Relaxed point defects in Ca2BiVO6 (Cmc21)

Each is one defect in a periodic cell, named by the atoms that it adds and removes. Nearby atoms may have rearranged, and its site needn't be the most stable one. Unless it was free, the lattice is the bulk crystal's, which may come from another functional.

Bi in place of one O atom (Bi9Ca16O47V8, charge -1), loosely relaxed in r2SCAN:
80
Lattice="-8.8777 0 5.5444 -8.8777 0 -5.5444 0 -11.9367 0" pbc="T T T"
Bi -8.878 -7.045 -5.45
O -10.241 -5.815 -4.167
O -7.514 -5.815 -4.167
O -8.878 -2.494 -4.145
O -10.297 -8.718 -3.774
O -7.459 -8.718 -3.774
Bi -8.878 -11.615 -3.413
V -8.878 -9.257 -2.896
Ca -11.624 -7.134 -2.824
Ca -6.131 -7.134 -2.824
Bi -13.353 -10.857 -2.711
Bi -4.403 -10.857 -2.711
Bi -8.878 -4.847 -2.723
Ca -10.947 -1.588 -2.694
Ca -6.808 -1.589 -2.694
O -10.238 -6.017 -1.399
O -7.517 -6.017 -1.399
O -13.263 -3.725 -1.373
O -4.492 -3.725 -1.372
O -11.993 -0.068 -1.375
O -5.763 -0.069 -1.375
O -14.681 -0.039 -1.344
O -3.075 -0.039 -1.344
O -8.878 -9.299 -1.129
O -14.666 -8.852 -1.012
O -11.922 -8.91 -0.981
O -5.834 -8.91 -0.98
O -3.091 -8.852 -1.012
O -13.26 -6.525 -0.925
O -4.497 -6.525 -0.925
O -10.277 -2.9 -0.867
O -7.479 -2.9 -0.867
O -8.878 -0.527 -0.497
V -13.279 -8.133 -0.292
V -4.477 -8.133 -0.291
Ca -10.57 -10.678 -0.079
Ca -7.186 -10.679 -0.079
Ca -15.029 -4.756 -0.097
Ca -2.727 -4.756 -0.097
V -8.878 -2.183 -0.126
Ca -15.894 -10.499 0.026
Ca -1.861 -10.499 0.026
Ca -11.545 -4.727 -0.038
Ca -6.21 -4.727 -0.038
Bi -8.877 -7.054 0.055
Bi -13.287 -1.091 0.077
Bi -4.469 -1.091 0.077
O -14.592 -11.927 1.415
O -11.904 -11.887 1.394
O -5.851 -11.888 1.394
O -3.163 -11.927 1.415
O -13.304 -8.23 1.428
O -4.452 -8.23 1.428
O -10.257 -5.9 1.393
O -7.498 -5.9 1.393
O -8.878 -2.375 1.586
O -14.598 -3.152 1.666
O -3.157 -3.152 1.666
O -10.263 -9.017 1.847
O -7.491 -9.017 1.847
O -13.222 -5.463 1.841
O -4.532 -5.463 1.841
O -11.868 -3.07 1.825
O -5.886 -3.07 1.825
O -8.877 -11.361 1.94
V -8.877 -9.759 2.55
V -13.243 -3.859 2.459
V -4.512 -3.859 2.458
Ca -11.553 -7.257 2.714
Ca -6.202 -7.257 2.714
Bi -8.878 -4.908 2.84
Ca -10.588 -1.255 2.808
Ca -7.168 -1.256 2.808
O -10.252 -6.081 4.152
O -7.503 -6.081 4.152
O -8.877 -9.713 4.279
O -10.274 -3.085 4.51
O -7.482 -3.085 4.51
O -8.878 -0.794 4.528
V -8.878 -2.367 5.223

Bi in place of one O atom (Bi9Ca16O47V8, charge +2, atomic moments summing to 0.8 μB), loosely relaxed in r2SCAN:
80
Lattice="-8.8777 0 5.5444 -8.8777 0 -5.5444 0 -11.9367 0" pbc="T T T"
Bi -8.81 -7.154 -5.472
O -10.271 -6.041 -4.291
O -7.265 -6.217 -4.141
O -9.006 -2.272 -3.996
O -10.136 -8.992 -3.78
O -8.874 -11.401 -3.688
O -7.382 -9.155 -3.703
O -12.194 -2.477 -3.404
V -8.822 -9.804 -3.031
Ca -5.967 -7.603 -2.852
Bi -10.163 -4.377 -2.881
Ca -11.497 -7.382 -2.786
Ca -7.147 -1.257 -2.785
Ca -10.581 -0.946 -2.752
Bi -4.439 -10.916 -2.696
Bi -13.393 -10.824 -2.693
Bi -7.43 -4.945 -2.375
O -10.335 -5.961 -1.355
O -14.682 -0.09 -1.354
O -5.795 -0.093 -1.365
O -3.079 -0.063 -1.356
O -11.988 -11.865 -1.335
O -8.869 -9.727 -1.312
O -4.465 -3.756 -1.281
O -13.282 -3.799 -1.177
O -11.878 -8.918 -1.024
O -13.335 -6.629 -1.013
O -4.39 -6.647 -1.045
O -14.662 -8.981 -0.935
O -5.787 -8.959 -0.896
O -3.011 -8.951 -0.93
O -1.442 -3.069 -0.868
O -8.862 -0.621 -0.905
O -10.279 -2.958 -0.843
O -7.444 -2.97 -0.792
V -13.265 -8.196 -0.315
V -4.39 -8.186 -0.256
Ca -2.77 -4.951 -0.262
V -8.875 -2.19 -0.194
Ca -1.701 -10.684 -0.051
Ca -15.984 -10.728 -0.002
Ca -7.13 -10.728 -0.011
Ca -10.622 -10.638 0.044
Ca -15.009 -4.799 -0.042
Bi -8.935 -7.056 0.072
Bi -13.274 -1.086 0.057
Bi -4.412 -1.06 0.122
Ca -11.602 -4.712 0.16
Ca -6.025 -4.548 0.298
O -7.471 -5.969 1.295
O -11.934 -11.904 1.426
O -5.828 -11.931 1.429
O -3.109 -11.721 1.378
O -13.158 -8.266 1.41
O -10.186 -5.988 1.408
O -14.654 -0.014 1.404
O -4.389 -8.091 1.463
O -8.912 -2.209 1.513
O -10.135 -8.939 1.731
O -4.221 -5.069 1.741
O -7.402 -9.042 1.804
O -13.239 -5.357 1.824
O -14.762 -3.076 1.847
O -8.853 -11.335 1.852
O -11.961 -3.007 1.888
O -6.006 -3.099 2.094
V -8.805 -9.747 2.493
V -13.338 -3.788 2.538
V -4.47 -3.607 2.661
Ca -11.486 -7.362 2.757
Ca -6.169 -7.334 2.77
Ca -10.648 -1.296 2.815
Ca -7.207 -1.231 2.833
Bi -8.807 -4.931 2.869
O -10.133 -6.148 4.104
O -7.473 -6.078 4.15
O -8.826 -9.69 4.221
O -8.93 -0.704 4.625
O -7.568 -3.064 4.72
V -8.95 -2.279 5.345

Bi in place of one O atom (Bi9Ca16O47V8, charge +4, atomic moments summing to 0.8 μB), loosely relaxed in r2SCAN:
80
Lattice="-8.8777 0 5.5444 -8.8777 0 -5.5444 0 -11.9367 0" pbc="T T T"
Bi -8.869 -7.134 -5.47
O -10.352 -5.86 -4.3
O -7.358 -6.19 -4.046
O -9.125 -2.337 -4.009
O -10.052 -8.963 -3.82
O -8.839 -11.407 -3.7
O -7.309 -9.145 -3.683
O -6.175 -3.28 -3.565
O -11.981 -2.719 -3.406
V -8.764 -9.805 -3.049
Bi -10.201 -4.116 -3.001
Ca -5.844 -7.622 -2.898
Ca -11.302 -7.368 -2.755
Ca -7.209 -1.245 -2.805
Ca -10.602 -0.851 -2.764
Bi -4.455 -10.944 -2.705
Bi -7.582 -5.086 -2.236
O -9.546 -5.992 -1.497
O -14.706 -11.929 -1.378
O -12.016 -11.834 -1.352
O -5.823 -0.138 -1.376
O -3.111 -0.095 -1.367
O -8.836 -9.741 -1.336
O -4.666 -3.861 -1.269
O -4.314 -6.728 -1.14
O -13.355 -3.819 -1.145
O -11.712 -8.934 -1.03
O -14.511 -8.829 -0.993
O -12.95 -6.558 -0.996
O -5.742 -8.976 -0.87
O -2.96 -9.017 -0.929
O -1.535 -3.12 -0.915
O -7.613 -2.974 -0.883
O -8.994 -0.616 -0.883
O -10.407 -2.983 -0.834
V -13.07 -8.155 -0.344
V -4.322 -8.221 -0.26
Ca -2.913 -5.001 -0.309
V -9.003 -2.187 -0.197
Ca -1.654 -10.739 -0.08
Ca -7.097 -10.702 -0.026
Ca -15.845 -10.564 0.005
Ca -15.126 -4.741 0.014
Bi -13.303 -1.043 0.009
Ca -10.574 -10.697 0.057
Bi -4.433 -1.04 0.111
Ca -11.667 -4.763 0.202
Bi -8.894 -7.252 0.265
Ca -6.198 -4.308 0.415
O -7.483 -5.942 1.283
O -11.944 -11.933 1.406
O -5.815 -11.892 1.41
O -3.107 -11.742 1.361
O -13.043 -8.303 1.375
O -10.235 -6.053 1.387
O -14.675 -0.043 1.397
O -4.243 -8.027 1.452
O -8.96 -2.246 1.508
O -10.033 -8.945 1.729
O -7.331 -8.972 1.841
O -13.392 -5.406 1.837
O -4.456 -5.099 1.835
O -8.742 -11.313 1.869
O -12.177 -3.019 1.88
O -5.926 -2.879 2.149
V -8.702 -9.737 2.527
V -13.51 -3.85 2.553
Ca -6.019 -7.205 2.74
V -4.5 -3.619 2.709
Bi -4.509 -10.77 2.813
Ca -11.438 -7.472 2.799
Ca -10.759 -1.383 2.796
Ca -7.274 -1.111 2.832
Bi -8.851 -4.955 2.887
O -10.165 -6.154 4.114
O -7.478 -6.086 4.17
O -8.756 -9.661 4.255
O -9.062 -0.753 4.581
O -7.673 -3.08 4.672
V -9.059 -2.311 5.289

Bi in place of one Ca atom (Bi9Ca15O48V8, charge +1), loosely relaxed in r2SCAN:
80
Lattice="-8.8777 0 5.5444 -8.8777 0 -5.5444 0 -11.9367 0" pbc="T T T"
Bi -8.881 -7.042 -5.463
O -10.235 -5.91 -4.138
O -7.524 -5.914 -4.135
O -8.85 -2.191 -4.074
O -8.914 -11.316 -3.694
O -10.268 -8.968 -3.666
O -7.483 -9.004 -3.66
V -8.895 -9.737 -2.984
Ca -11.59 -7.211 -2.782
Ca -6.178 -7.214 -2.766
Ca -10.61 -1.282 -2.768
Bi -13.286 -10.845 -2.72
Bi -8.883 -4.885 -2.689
Ca -7.127 -1.295 -2.725
Bi -4.401 -10.829 -2.631
O -10.242 -6.021 -1.365
O -7.525 -6.015 -1.365
O -12.001 -0.092 -1.363
O -5.762 -0.06 -1.363
O -8.891 -9.736 -1.265
O -13.308 -3.755 -1.305
O -4.43 -3.749 -1.317
O -14.717 -0.014 -1.331
O -3.054 -0.038 -1.341
O -3.067 -8.947 -0.954
O -13.341 -6.626 -0.976
O -4.444 -6.601 -0.974
O -8.875 -0.628 -0.974
O -14.733 -8.986 -0.902
O -11.956 -8.954 -0.936
O -5.821 -8.946 -0.948
O -7.495 -2.955 -0.929
O -10.273 -2.947 -0.924
V -13.322 -8.183 -0.253
V -4.446 -8.174 -0.268
V -8.882 -2.196 -0.252
Bi -15.979 -10.72 -0.013
Ca -10.633 -10.697 0.001
Ca -7.129 -10.68 0.01
Ca -1.738 -10.643 0.021
Ca -15.058 -4.71 -0.002
Ca -11.564 -4.702 0.003
Ca -6.179 -4.703 -0.005
Ca -2.687 -4.694 -0.004
Bi -8.88 -7.05 0.076
Bi -13.28 -1.126 0.107
Bi -4.411 -1.096 0.093
O -11.99 -11.909 1.429
O -5.772 -11.895 1.429
O -3.064 -11.874 1.416
O -14.703 -11.845 1.39
O -10.228 -5.912 1.413
O -7.519 -5.91 1.406
O -13.316 -8.181 1.463
O -4.444 -8.208 1.461
O -8.875 -2.198 1.474
O -8.898 -11.309 1.773
O -10.29 -8.977 1.77
O -7.507 -8.977 1.815
O -4.43 -5.355 1.809
O -13.316 -5.335 1.794
O -14.687 -2.984 1.827
O -11.932 -2.989 1.815
O -5.807 -3.014 1.828
O -3.046 -3.011 1.83
V -8.911 -9.728 2.463
V -13.31 -3.763 2.502
V -4.426 -3.778 2.511
Ca -6.194 -7.232 2.747
Ca -11.567 -7.226 2.772
Ca -10.609 -1.27 2.786
Ca -7.124 -1.3 2.754
Bi -8.871 -4.883 2.852
O -8.945 -9.685 4.187
O -10.23 -6.017 4.183
O -7.519 -6.03 4.178
O -7.475 -2.953 4.613
O -10.248 -2.927 4.622
O -8.83 -0.6 4.582
V -8.852 -2.189 5.293

Bi in place of one V atom (Bi9Ca16O48V7, charge -2), loosely relaxed in r2SCAN:
80
Lattice="-8.8777 0 5.5444 -8.8777 0 -5.5444 0 -11.9367 0" pbc="T T T"
Bi -8.884 -7.121 -5.393
O -10.226 -5.857 -4.135
O -7.525 -5.871 -4.129
O -8.879 -2.377 -4.122
O -8.876 -11.584 -3.981
O -10.43 -8.843 -4.013
O -7.34 -8.885 -3.944
Ca -11.592 -7.23 -2.88
Ca -6.169 -7.246 -2.868
Ca -10.553 -1.193 -2.861
Ca -7.201 -1.197 -2.858
Bi -8.917 -9.762 -2.821
Bi -13.314 -10.846 -2.666
Bi -4.443 -10.847 -2.668
Bi -8.872 -4.9 -2.667
O -10.252 -6.088 -1.39
O -7.497 -6.087 -1.384
O -3.112 -0.082 -1.353
O -11.911 -0.017 -1.358
O -5.841 -0.02 -1.355
O -13.301 -3.773 -1.338
O -4.453 -3.771 -1.339
O -14.644 -0.078 -1.346
O -14.619 -8.969 -0.975
O -3.141 -8.973 -0.991
O -11.884 -8.913 -0.995
O -5.867 -8.912 -0.991
O -13.318 -6.585 -1.006
O -4.434 -6.585 -1.006
O -8.879 -0.59 -1.014
O -10.261 -2.948 -0.946
O -7.494 -2.947 -0.946
O -8.862 -9.37 -0.477
V -13.267 -8.165 -0.303
V -4.484 -8.165 -0.304
V -8.878 -2.168 -0.292
Ca -1.747 -10.652 0.042
Ca -15.062 -4.731 -0.028
Ca -11.561 -4.742 -0.026
Ca -6.191 -4.74 -0.024
Ca -2.695 -4.728 -0.032
Ca -16.013 -10.654 0.064
Ca -10.615 -10.595 0.117
Ca -7.125 -10.595 0.121
Bi -8.875 -7.116 0.099
Bi -13.259 -1.082 0.081
Bi -4.491 -1.082 0.083
O -14.621 -11.903 1.409
O -11.942 -11.892 1.445
O -3.13 -11.892 1.405
O -13.238 -8.174 1.419
O -4.518 -8.174 1.419
O -8.877 -2.176 1.431
O -5.808 -11.899 1.45
O -10.3 -5.872 1.455
O -7.452 -5.872 1.455
O -13.361 -5.323 1.749
O -4.388 -5.322 1.75
O -14.704 -2.967 1.813
O -11.939 -3.002 1.822
O -5.817 -3.005 1.824
O -3.054 -2.96 1.814
O -8.872 -11.342 1.928
O -10.297 -8.988 2.022
O -7.445 -8.989 2.027
V -13.335 -3.757 2.479
V -4.42 -3.756 2.481
V -8.872 -9.75 2.601
Ca -11.579 -7.218 2.793
Ca -6.175 -7.215 2.797
Ca -10.603 -1.272 2.791
Ca -7.152 -1.271 2.795
Bi -8.876 -4.925 2.869
O -10.245 -6.06 4.199
O -7.51 -6.054 4.198
O -8.874 -9.765 4.319
O -8.88 -0.75 4.479
O -10.273 -3.029 4.558
O -7.483 -3.028 4.56
V -8.879 -2.289 5.242
